Relaxed structures from a DFT study of CH3NCO adsorbed on Ru(10-11)

They can include metastable forms and reference structures, such as a clean host or a free molecule. Learned potentials proposed many of the starting structures, and made any amorphous part.

A slab (C2H3NORu56), relaxed in rev-vdW-DF2 with the first 28 atoms held:
63
Lattice="9.7555 0 0 -4.8777 9.4871 0 0 0 22.5" pbc="T T F"
Ru 3.493 0 6
Ru 8.371 1.355 6
Ru 3.493 2.711 6
Ru -1.385 4.066 6
Ru 3.493 5.421 6
Ru -1.385 6.777 6
Ru 3.493 8.132 6
Ru 0.866 0 6.343
Ru 5.743 1.355 6.343
Ru 0.866 2.711 6.343
Ru 5.744 4.066 6.343
Ru 0.866 5.421 6.343
Ru 5.744 6.777 6.343
Ru 0.866 8.132 6.343
Ru 7.241 0 8.058
Ru 2.363 1.355 8.058
Ru 7.241 2.711 8.058
Ru 2.363 4.066 8.058
Ru -2.515 5.421 8.058
Ru 2.363 6.777 8.058
Ru -2.515 8.132 8.058
Ru 4.614 0 8.401
Ru -0.264 1.355 8.401
Ru 4.614 2.711 8.401
Ru -0.264 4.066 8.401
Ru 4.614 5.421 8.401
Ru -0.264 6.777 8.401
Ru 4.614 8.132 8.401
Ru 1.221 0.008 10.152
Ru 6.103 1.359 10.153
Ru 1.225 2.722 10.152
Ru 6.099 4.077 10.153
Ru 1.233 5.418 10.16
Ru 6.107 6.784 10.151
Ru 1.231 8.151 10.162
Ru 8.363 0.011 10.481
Ru 3.475 1.367 10.49
Ru 8.35 2.714 10.49
Ru 3.485 4.066 10.481
Ru -1.392 5.425 10.476
Ru 3.47 6.782 10.48
Ru -1.395 8.141 10.476
Ru 5.005 0.026 12.147
Ru 0.138 1.357 12.145
Ru 5.016 2.724 12.148
Ru 0.129 4.054 12.146
Ru 5.012 5.424 12.14
Ru 0.124 6.784 12.148
Ru 5.012 8.142 12.141
Ru 2.35 -0.001 12.422
Ru 7.224 1.355 12.423
Ru 2.347 2.722 12.427
Ru 7.229 4.082 12.422
Ru -2.543 6.786 12.417
Ru 2.379 5.403 12.492
Ru 2.378 8.161 12.494
C 0.719 6.788 14.122
N 2.129 6.781 14.082
O 0.031 6.79 15.124
H 3.948 6.779 15.13
C 2.874 6.777 15.351
H 2.612 5.879 15.932
H 2.607 7.668 15.939

A slab (C2H3NORu56), relaxed in rev-vdW-DF2 with the first 28 atoms held:
63
Lattice="9.7555 0 0 -4.8777 9.4871 0 0 0 22.5" pbc="T T F"
Ru 3.493 0 6
Ru 8.371 1.355 6
Ru 3.493 2.711 6
Ru -1.385 4.066 6
Ru 3.493 5.421 6
Ru -1.385 6.777 6
Ru 3.493 8.132 6
Ru 0.866 0 6.343
Ru 5.743 1.355 6.343
Ru 0.866 2.711 6.343
Ru 5.744 4.066 6.343
Ru 0.866 5.421 6.343
Ru 5.744 6.777 6.343
Ru 0.866 8.132 6.343
Ru 7.241 0 8.058
Ru 2.363 1.355 8.058
Ru 7.241 2.711 8.058
Ru 2.363 4.066 8.058
Ru -2.515 5.421 8.058
Ru 2.363 6.777 8.058
Ru -2.515 8.132 8.058
Ru 4.614 0 8.401
Ru -0.264 1.355 8.401
Ru 4.614 2.711 8.401
Ru -0.264 4.066 8.401
Ru 4.614 5.421 8.401
Ru -0.264 6.777 8.401
Ru 4.614 8.132 8.401
Ru 6.134 1.382 10.098
Ru 1.214 2.713 10.149
Ru 6.094 4.077 10.149
Ru 1.232 5.415 10.138
Ru 1.23 0 10.172
Ru 6.105 6.785 10.17
Ru 1.228 8.15 10.157
Ru 8.343 0.006 10.485
Ru 3.465 1.358 10.471
Ru 8.353 2.721 10.49
Ru 3.472 4.07 10.482
Ru -1.393 5.438 10.497
Ru 3.46 6.783 10.491
Ru -1.424 8.129 10.467
Ru 4.979 0.069 12.126
Ru 0.14 1.345 12.145
Ru 5.013 2.725 12.134
Ru 0.13 4.049 12.137
Ru 5.043 5.442 12.14
Ru 0.161 6.721 12.146
Ru 4.957 8.137 12.144
Ru 7.216 1.381 12.417
Ru 2.346 2.701 12.423
Ru 7.219 4.061 12.426
Ru 2.396 5.343 12.423
Ru 2.34 0.043 12.523
Ru -2.517 6.747 12.514
Ru 2.322 8.129 12.552
C -0.367 8.287 13.579
N 0.729 7.58 14.011
O -1.633 8.153 14.015
H 1.531 6.111 15.282
C 0.779 6.909 15.314
H -0.204 6.481 15.561
H 1.063 7.644 16.084

A slab (C2H3NORu56), relaxed in rev-vdW-DF2 with the first 28 atoms held:
63
Lattice="9.7555 0 0 -4.8777 9.4871 0 0 0 22.5" pbc="T T F"
Ru 3.493 0 6
Ru 8.371 1.355 6
Ru 3.493 2.711 6
Ru -1.385 4.066 6
Ru 3.493 5.421 6
Ru -1.385 6.777 6
Ru 3.493 8.132 6
Ru 0.866 0 6.343
Ru 5.743 1.355 6.343
Ru 0.866 2.711 6.343
Ru 5.744 4.066 6.343
Ru 0.866 5.421 6.343
Ru 5.744 6.777 6.343
Ru 0.866 8.132 6.343
Ru 7.241 0 8.058
Ru 2.363 1.355 8.058
Ru 7.241 2.711 8.058
Ru 2.363 4.066 8.058
Ru -2.515 5.421 8.058
Ru 2.363 6.777 8.058
Ru -2.515 8.132 8.058
Ru 4.614 0 8.401
Ru -0.264 1.355 8.401
Ru 4.614 2.711 8.401
Ru -0.264 4.066 8.401
Ru 4.614 5.421 8.401
Ru -0.264 6.777 8.401
Ru 4.614 8.132 8.401
Ru 6.114 1.356 10.119
Ru 1.222 5.426 10.111
Ru 6.112 6.787 10.141
Ru 1.223 8.133 10.148
Ru 1.221 0.014 10.155
Ru 1.23 2.727 10.153
Ru 6.105 4.074 10.173
Ru 3.479 1.379 10.504
Ru 8.347 2.717 10.478
Ru 3.467 4.074 10.484
Ru -1.394 5.432 10.48
Ru 3.486 6.773 10.492
Ru -1.409 8.144 10.482
Ru 3.478 9.486 10.479
Ru 0.103 1.356 12.146
Ru 0.163 4.08 12.14
Ru 0.163 6.779 12.14
Ru 5.015 8.154 12.141
Ru 0.132 9.481 12.14
Ru 5.008 2.752 12.212
Ru 5.013 5.441 12.187
Ru 7.201 1.366 12.415
Ru 7.29 4.081 12.443
Ru -2.517 6.785 12.421
Ru 2.343 8.164 12.424
Ru -2.535 9.47 12.424
Ru 2.337 2.656 12.489
Ru 2.343 5.466 12.523
C 3.804 3.533 13.773
N 3.9 4.941 13.869
O 3.251 2.804 14.647
H 3.977 6.617 15.126
C 3.965 5.525 15.217
H 4.887 5.189 15.718
H 3.098 5.198 15.809

A slab (C2H3NORu56), relaxed in rev-vdW-DF2 with the first 28 atoms held:
63
Lattice="9.7555 0 0 -4.8777 9.4871 0 0 0 22.5" pbc="T T F"
Ru 3.493 0 6
Ru 8.371 1.355 6
Ru 3.493 2.711 6
Ru -1.385 4.066 6
Ru 3.493 5.421 6
Ru -1.385 6.777 6
Ru 3.493 8.132 6
Ru 0.866 0 6.343
Ru 5.743 1.355 6.343
Ru 0.866 2.711 6.343
Ru 5.744 4.066 6.343
Ru 0.866 5.421 6.343
Ru 5.744 6.777 6.343
Ru 0.866 8.132 6.343
Ru 7.241 0 8.058
Ru 2.363 1.355 8.058
Ru 7.241 2.711 8.058
Ru 2.363 4.066 8.058
Ru -2.515 5.421 8.058
Ru 2.363 6.777 8.058
Ru -2.515 8.132 8.058
Ru 4.614 0 8.401
Ru -0.264 1.355 8.401
Ru 4.614 2.711 8.401
Ru -0.264 4.066 8.401
Ru 4.614 5.421 8.401
Ru -0.264 6.777 8.401
Ru 4.614 8.132 8.401
Ru 1.229 0.005 10.133
Ru 6.101 1.377 10.147
Ru 6.098 4.071 10.108
Ru 1.229 5.431 10.143
Ru 1.223 2.721 10.172
Ru 6.1 6.779 10.15
Ru 1.222 8.142 10.154
Ru 8.353 0.019 10.499
Ru 3.469 1.362 10.479
Ru 8.349 2.717 10.488
Ru 3.475 4.077 10.478
Ru -1.397 5.417 10.496
Ru 3.467 6.784 10.481
Ru -1.4 8.133 10.482
Ru 4.998 0.01 12.143
Ru 5.03 2.723 12.137
Ru 5.034 5.425 12.141
Ru 0.138 6.799 12.144
Ru 5.004 8.124 12.136
Ru 0.143 1.372 12.194
Ru 0.122 4.073 12.194
Ru 2.333 0.004 12.418
Ru 2.397 2.722 12.437
Ru 2.355 5.427 12.422
Ru -2.537 6.808 12.427
Ru 2.34 8.124 12.423
Ru 7.226 1.315 12.484
Ru 7.202 4.103 12.518
C 8.637 2.163 13.875
N -1.021 3.58 13.866
O 8.596 1.486 14.909
H -0.807 5.306 15.042
C -0.89 4.223 15.185
H 0.01 3.841 15.691
H -1.766 3.983 15.807

A slab (C2H3NORu56), relaxed in rev-vdW-DF2 with the first 28 atoms held:
63
Lattice="9.7555 0 0 -4.8777 9.4871 0 0 0 22.5" pbc="T T F"
Ru 3.493 0 6
Ru 8.371 1.355 6
Ru 3.493 2.711 6
Ru -1.385 4.066 6
Ru 3.493 5.421 6
Ru -1.385 6.777 6
Ru 3.493 8.132 6
Ru 0.866 0 6.343
Ru 5.743 1.355 6.343
Ru 0.866 2.711 6.343
Ru 5.744 4.066 6.343
Ru 0.866 5.421 6.343
Ru 5.744 6.777 6.343
Ru 0.866 8.132 6.343
Ru 7.241 0 8.058
Ru 2.363 1.355 8.058
Ru 7.241 2.711 8.058
Ru 2.363 4.066 8.058
Ru -2.515 5.421 8.058
Ru 2.363 6.777 8.058
Ru -2.515 8.132 8.058
Ru 4.614 0 8.401
Ru -0.264 1.355 8.401
Ru 4.614 2.711 8.401
Ru -0.264 4.066 8.401
Ru 4.614 5.421 8.401
Ru -0.264 6.777 8.401
Ru 4.614 8.132 8.401
Ru 6.098 1.365 10.146
Ru 1.226 5.42 10.138
Ru 6.111 6.787 10.135
Ru 1.211 0.009 10.155
Ru 1.229 2.715 10.16
Ru 6.105 4.079 10.159
Ru 1.213 8.137 10.152
Ru 3.472 1.384 10.51
Ru 8.344 2.712 10.471
Ru 3.47 4.069 10.486
Ru -1.396 5.434 10.476
Ru 3.483 6.761 10.492
Ru -1.405 8.149 10.488
Ru 3.467 9.484 10.478
Ru 5.01 0.014 12.148
Ru 0.096 1.337 12.142
Ru 0.123 4.077 12.126
Ru 0.134 6.779 12.143
Ru 5.003 8.129 12.138
Ru 5.026 2.752 12.201
Ru 5.036 5.422 12.204
Ru 7.23 1.354 12.422
Ru 7.306 4.076 12.434
Ru -2.52 6.793 12.424
Ru 2.337 8.14 12.424
Ru -2.545 9.473 12.426
Ru 2.33 2.649 12.484
Ru 2.361 5.481 12.495
C 3.206 4.061 13.781
N 4.609 4.126 13.805
O 2.512 3.378 14.609
H 6.345 4.06 14.996
C 5.253 4.048 15.125
H 4.951 3.121 15.634
H 4.953 4.915 15.736
